Relaxed crystal structures

PbMg2O4 (Pnma), relaxed in r2SCAN:
{"group": "Pnma", "cell": {"a": 10.141, "b": 6.155, "c": 5.325}, "sites": [["Mg", "4a", 0, 0, 0], ["Mg", "4c", 0.2782, 0.25, -0.0209], ["Pb", "4c", 0.1233, 0.25, 0.4612], ["O", "4c", 0.0876, 0.25, 0.8332], ["O", "4c", 0.4366, 0.25, 0.221], ["O", "8d", 0.1778, 0.9954, 0.2231]]}

PbMg2O4 (P21/c), relaxed in r2SCAN:
{"group": "P2_1/c", "cell": {"a": 6.381, "b": 5.316, "c": 9.962, "beta": 93.68}, "sites": [["Mg", "2a", 0, 0, 0], ["Mg", "2b", 0.5, 0, 0], ["Mg", "4e", 0.1858, 0.9688, 0.283], ["Pb", "4e", 0.3389, 0.4816, 0.1345], ["O", "4e", 0.2361, 0.8447, 0.0894], ["O", "4e", 0.333, 0.1754, 0.4332], ["O", "4e", 1.0616, 0.2678, 0.1705], ["O", "4e", 0.5769, 0.1911, 0.1761]]}

Ca2PbO4 (Fd-3m), relaxed in r2SCAN:
{"group": "Fd-3m", "origin": 2, "cell": {"a": 9.459}, "sites": [["Pb", "8a", 0.125, 0.125, 0.125], ["Ca", "16d", 0.5, 0.5, 0.5], ["O", "32e", 0.2528, 0.2528, 0.2528]]}

Be2SnO4 (R-3), relaxed in r2SCAN:
{"group": "R-3", "cell": {"a": 13.137, "c": 8.792}, "sites": [["Sn", "18f", 0.1892, 0.9763, 0.7521], ["Be", "18f", 0.1937, 0.988, 0.4169], ["Be", "18f", 0.1952, 0.975, 0.0863], ["O", "18f", 0.1943, 0.129, 0.7504], ["O", "18f", 0.3501, 0.0062, 0.7514], ["O", "18f", 0.1147, 0.8907, 0.9423], ["O", "18f", 0.1176, 0.9067, 0.5581]]}

Mg2SnO4 (Fd-3m), relaxed in HSEsol:
{"group": "Fd-3m", "origin": 2, "cell": {"a": 8.506}, "sites": [["Sn", "8a", 0.125, 0.125, 0.125], ["Mg", "16d", 0.5, 0.5, 0.5], ["O", "32e", 0.2573, 0.2573, 0.2573]]}
